Relaxed structures from a DFT study of atomic Cl adsorbed on Rh(111) precovered with 6.0 I per nm²

They can include metastable forms and reference structures, such as a clean host or a free molecule. Learned potentials proposed many of the starting structures, and made any amorphous part.

A slab (ClI6Rh64), relaxed in rev-vdW-DF2 with the first 32 atoms held:
71
Lattice="10.7803 0 0 -5.3901 9.336 0 0 0 22.5" pbc="T T F"
Rh 0 1.556 6
Rh 2.695 1.556 6
Rh 5.39 1.556 6
Rh 8.085 1.556 6
Rh -1.347 3.89 6
Rh 1.347 3.89 6
Rh 4.043 3.89 6
Rh 6.738 3.89 6
Rh -2.695 6.224 6
Rh 0 6.224 6
Rh 2.695 6.224 6
Rh 5.39 6.224 6
Rh -4.043 8.558 6
Rh -1.348 8.558 6
Rh 1.348 8.558 6
Rh 4.043 8.558 6
Rh 1.347 0.778 8.2
Rh 4.043 0.778 8.2
Rh 6.738 0.778 8.2
Rh 9.433 0.778 8.2
Rh 0 3.112 8.2
Rh 2.695 3.112 8.2
Rh 5.39 3.112 8.2
Rh 8.085 3.112 8.2
Rh -1.347 5.446 8.2
Rh 1.347 5.446 8.2
Rh 4.043 5.446 8.2
Rh 6.738 5.446 8.2
Rh -2.695 7.78 8.2
Rh 0 7.78 8.2
Rh 2.695 7.78 8.2
Rh 5.39 7.78 8.2
Rh 2.688 0.012 10.371
Rh 8.079 0 10.373
Rh 10.774 0.003 10.379
Rh 1.342 2.339 10.372
Rh 4.034 2.332 10.373
Rh 6.736 2.336 10.374
Rh 9.421 2.329 10.372
Rh -2.688 4.671 10.367
Rh 0.004 4.677 10.395
Rh 2.685 4.678 10.372
Rh 5.385 4.671 10.372
Rh -4.044 7.003 10.371
Rh -1.349 6.997 10.395
Rh 1.338 7.008 10.394
Rh 4.047 7 10.373
Rh -0.006 9.328 10.368
Rh 0.002 1.54 12.543
Rh 5.363 1.576 12.523
Rh -1.334 3.888 12.548
Rh 1.352 3.922 12.541
Rh 4.062 3.904 12.526
Rh 6.732 3.864 12.523
Rh -2.677 6.206 12.537
Rh -4.07 8.56 12.531
Rh 1.31 8.553 12.54
Rh 4.052 8.572 12.538
Rh 2.694 1.546 12.575
Rh 8.09 1.568 12.582
Rh -0.004 6.228 12.617
Rh 2.692 6.246 12.558
Rh 5.376 6.226 12.573
Rh -1.367 8.551 12.559
I 6.341 0.698 14.773
I -0.945 2.472 14.802
I 2.795 3.533 14.783
I 6.951 5.199 14.763
I 3.661 7.355 14.829
I -2.819 8.951 14.796
Cl -0.045 6.238 14.928

A slab (ClI6Rh64), relaxed in rev-vdW-DF2 with the first 32 atoms held:
71
Lattice="10.7803 0 0 -5.3901 9.336 0 0 0 22.5" pbc="T T F"
Rh 0 1.556 6
Rh 2.695 1.556 6
Rh 5.39 1.556 6
Rh 8.085 1.556 6
Rh -1.347 3.89 6
Rh 1.347 3.89 6
Rh 4.043 3.89 6
Rh 6.738 3.89 6
Rh -2.695 6.224 6
Rh 0 6.224 6
Rh 2.695 6.224 6
Rh 5.39 6.224 6
Rh -4.043 8.558 6
Rh -1.348 8.558 6
Rh 1.348 8.558 6
Rh 4.043 8.558 6
Rh 1.347 0.778 8.2
Rh 4.043 0.778 8.2
Rh 6.738 0.778 8.2
Rh 9.433 0.778 8.2
Rh 0 3.112 8.2
Rh 2.695 3.112 8.2
Rh 5.39 3.112 8.2
Rh 8.085 3.112 8.2
Rh -1.347 5.446 8.2
Rh 1.347 5.446 8.2
Rh 4.043 5.446 8.2
Rh 6.738 5.446 8.2
Rh -2.695 7.78 8.2
Rh 0 7.78 8.2
Rh 2.695 7.78 8.2
Rh 5.39 7.78 8.2
Rh 2.685 0.007 10.357
Rh 10.771 0.004 10.377
Rh -1.347 2.342 10.374
Rh 1.34 2.342 10.393
Rh 4.033 2.337 10.371
Rh 6.738 2.328 10.368
Rh 0.007 4.667 10.386
Rh 2.695 4.668 10.399
Rh 5.384 4.673 10.364
Rh 8.083 4.67 10.368
Rh -1.346 7.006 10.363
Rh 1.341 6.997 10.4
Rh 4.034 7.013 10.36
Rh 6.734 7.005 10.374
Rh 0 9.332 10.388
Rh 2.683 9.33 10.389
Rh 5.402 1.531 12.528
Rh 2.675 1.563 12.548
Rh 8.076 1.556 12.542
Rh 4.028 3.893 12.547
Rh 6.753 3.903 12.528
Rh -2.732 6.233 12.52
Rh 0.011 6.238 12.547
Rh 5.408 6.22 12.545
Rh -4.054 8.549 12.538
Rh -1.353 8.566 12.548
Rh -0.003 1.577 12.551
Rh -1.355 3.883 12.554
Rh 1.362 3.89 12.637
Rh 2.682 6.219 12.558
Rh 4.036 8.546 12.554
Rh 1.323 8.555 12.61
I 5.498 3.085 14.704
I -1.463 5.562 14.699
I 4.152 6.929 14.725
I -2.759 9.332 14.726
I 9.402 1.536 14.817
Cl 1.025 8.57 14.912
I 1.687 3.88 15.247

A slab (ClI6Rh64), relaxed in rev-vdW-DF2 with the first 32 atoms held:
71
Lattice="10.7803 0 0 -5.3901 9.336 0 0 0 22.5" pbc="T T F"
Rh 0 1.556 6
Rh 2.695 1.556 6
Rh 5.39 1.556 6
Rh 8.085 1.556 6
Rh -1.347 3.89 6
Rh 1.347 3.89 6
Rh 4.043 3.89 6
Rh 6.738 3.89 6
Rh -2.695 6.224 6
Rh 0 6.224 6
Rh 2.695 6.224 6
Rh 5.39 6.224 6
Rh -4.043 8.558 6
Rh -1.348 8.558 6
Rh 1.348 8.558 6
Rh 4.043 8.558 6
Rh 1.347 0.778 8.2
Rh 4.043 0.778 8.2
Rh 6.738 0.778 8.2
Rh 9.433 0.778 8.2
Rh 0 3.112 8.2
Rh 2.695 3.112 8.2
Rh 5.39 3.112 8.2
Rh 8.085 3.112 8.2
Rh -1.347 5.446 8.2
Rh 1.347 5.446 8.2
Rh 4.043 5.446 8.2
Rh 6.738 5.446 8.2
Rh -2.695 7.78 8.2
Rh 0 7.78 8.2
Rh 2.695 7.78 8.2
Rh 5.39 7.78 8.2
Rh 0.001 0.005 10.372
Rh 2.689 0.01 10.389
Rh 5.382 0.002 10.37
Rh 1.356 2.335 10.388
Rh 4.04 2.335 10.393
Rh 6.733 2.338 10.36
Rh 9.43 2.335 10.37
Rh -2.695 4.671 10.374
Rh 0.003 4.674 10.368
Rh 2.688 4.664 10.401
Rh 5.382 4.681 10.359
Rh -1.355 7.007 10.358
Rh 1.345 6.999 10.395
Rh 4.031 6.998 10.392
Rh 6.728 7.005 10.374
Rh 2.696 9.329 10.371
Rh -0.008 1.544 12.547
Rh 5.374 1.561 12.531
Rh 8.097 1.57 12.533
Rh -1.384 3.899 12.527
Rh 6.758 3.886 12.539
Rh -2.71 6.212 12.532
Rh 1.359 8.534 12.537
Rh -4.044 8.578 12.54
Rh -1.365 8.567 12.541
Rh 4.036 8.561 12.549
Rh 2.715 1.557 12.618
Rh 1.359 3.906 12.552
Rh 4.03 3.887 12.553
Rh -0.01 6.236 12.567
Rh 2.677 6.222 12.63
Rh 5.383 6.207 12.561
I 6.773 0.785 14.7
I -0.117 3.17 14.697
I 5.492 4.531 14.727
I -1.503 7.042 14.732
I 5.399 8.515 14.815
Cl 2.972 1.547 14.923
I 2.302 6.228 15.232

A slab (ClI6Rh64), relaxed in rev-vdW-DF2 with the first 32 atoms held:
71
Lattice="10.7803 0 0 -5.3901 9.336 0 0 0 22.5" pbc="T T F"
Rh 0 1.556 6
Rh 2.695 1.556 6
Rh 5.39 1.556 6
Rh 8.085 1.556 6
Rh -1.347 3.89 6
Rh 1.347 3.89 6
Rh 4.043 3.89 6
Rh 6.738 3.89 6
Rh -2.695 6.224 6
Rh 0 6.224 6
Rh 2.695 6.224 6
Rh 5.39 6.224 6
Rh -4.043 8.558 6
Rh -1.348 8.558 6
Rh 1.348 8.558 6
Rh 4.043 8.558 6
Rh 1.347 0.778 8.2
Rh 4.043 0.778 8.2
Rh 6.738 0.778 8.2
Rh 9.433 0.778 8.2
Rh 0 3.112 8.2
Rh 2.695 3.112 8.2
Rh 5.39 3.112 8.2
Rh 8.085 3.112 8.2
Rh -1.347 5.446 8.2
Rh 1.347 5.446 8.2
Rh 4.043 5.446 8.2
Rh 6.738 5.446 8.2
Rh -2.695 7.78 8.2
Rh 0 7.78 8.2
Rh 2.695 7.78 8.2
Rh 5.39 7.78 8.2
Rh -0.003 0.005 10.359
Rh 2.696 0.001 10.396
Rh 1.351 2.34 10.375
Rh 4.042 2.332 10.37
Rh 6.734 2.336 10.367
Rh 9.428 2.334 10.374
Rh 0.005 4.669 10.359
Rh 2.687 4.68 10.39
Rh 5.373 4.673 10.375
Rh 8.081 4.671 10.361
Rh -4.043 7.008 10.368
Rh -1.353 7.004 10.393
Rh 1.343 7.01 10.403
Rh 4.038 7.006 10.393
Rh -0.011 9.327 10.387
Rh 2.692 9.331 10.365
Rh -0.012 1.577 12.533
Rh 2.704 1.552 12.539
Rh 5.376 1.567 12.537
Rh 8.105 1.583 12.528
Rh -1.372 3.873 12.532
Rh 6.734 3.871 12.536
Rh -2.695 6.239 12.527
Rh 5.354 6.226 12.539
Rh 1.328 3.908 12.56
Rh 4.039 3.891 12.551
Rh -0.01 6.236 12.555
Rh 2.693 6.24 12.62
Rh -1.359 8.541 12.616
Rh 1.346 8.54 12.553
Rh -4.035 8.571 12.552
Rh 4.05 8.556 12.56
I 0.095 0.122 14.732
I 6.82 0.857 14.693
I -0.189 4.643 14.725
I 6.707 5.412 14.701
I 3.305 2.742 14.828
Cl -1.528 8.321 14.919
I 2.862 6.572 15.221

A slab (ClI6Rh64), relaxed in rev-vdW-DF2 with the first 32 atoms held:
71
Lattice="10.7803 0 0 -5.3901 9.336 0 0 0 22.5" pbc="T T F"
Rh 0 1.556 6
Rh 2.695 1.556 6
Rh 5.39 1.556 6
Rh 8.085 1.556 6
Rh -1.347 3.89 6
Rh 1.347 3.89 6
Rh 4.043 3.89 6
Rh 6.738 3.89 6
Rh -2.695 6.224 6
Rh 0 6.224 6
Rh 2.695 6.224 6
Rh 5.39 6.224 6
Rh -4.043 8.558 6
Rh -1.348 8.558 6
Rh 1.348 8.558 6
Rh 4.043 8.558 6
Rh 1.347 0.778 8.2
Rh 4.043 0.778 8.2
Rh 6.738 0.778 8.2
Rh 9.433 0.778 8.2
Rh 0 3.112 8.2
Rh 2.695 3.112 8.2
Rh 5.39 3.112 8.2
Rh 8.085 3.112 8.2
Rh -1.347 5.446 8.2
Rh 1.347 5.446 8.2
Rh 4.043 5.446 8.2
Rh 6.738 5.446 8.2
Rh -2.695 7.78 8.2
Rh 0 7.78 8.2
Rh 2.695 7.78 8.2
Rh 5.39 7.78 8.2
Rh 0.008 0.001 10.387
Rh 2.693 0.001 10.393
Rh 5.385 0.004 10.36
Rh 8.082 0.001 10.37
Rh -1.345 2.34 10.367
Rh 1.341 2.33 10.401
Rh 4.034 2.347 10.359
Rh 6.737 2.337 10.373
Rh -0.002 4.665 10.394
Rh 2.684 4.663 10.392
Rh 5.38 4.671 10.374
Rh 8.078 4.673 10.357
Rh -4.049 7.012 10.389
Rh -1.356 7.004 10.37
Rh 1.348 6.995 10.371
Rh 4.043 7.008 10.372
Rh 5.41 1.552 12.539
Rh 8.048 1.565 12.527
Rh 6.722 3.878 12.532
Rh -2.713 6.233 12.541
Rh 0.011 6.2 12.536
Rh 2.689 6.227 12.55
Rh 5.389 6.245 12.54
Rh 4.035 8.547 12.547
Rh -1.364 8.563 12.531
Rh 1.358 8.572 12.533
Rh 0.012 1.571 12.551
Rh 2.682 1.553 12.553
Rh -1.358 3.902 12.567
Rh 1.328 3.888 12.629
Rh 4.035 3.874 12.561
Rh -4.023 8.559 12.617
I 9.32 0.839 14.695
I 4.148 2.196 14.728
I 7.934 4.704 14.73
I 0.035 7.786 14.7
I 4.054 6.187 14.816
Cl -3.762 8.548 14.921
I 0.965 3.895 15.233
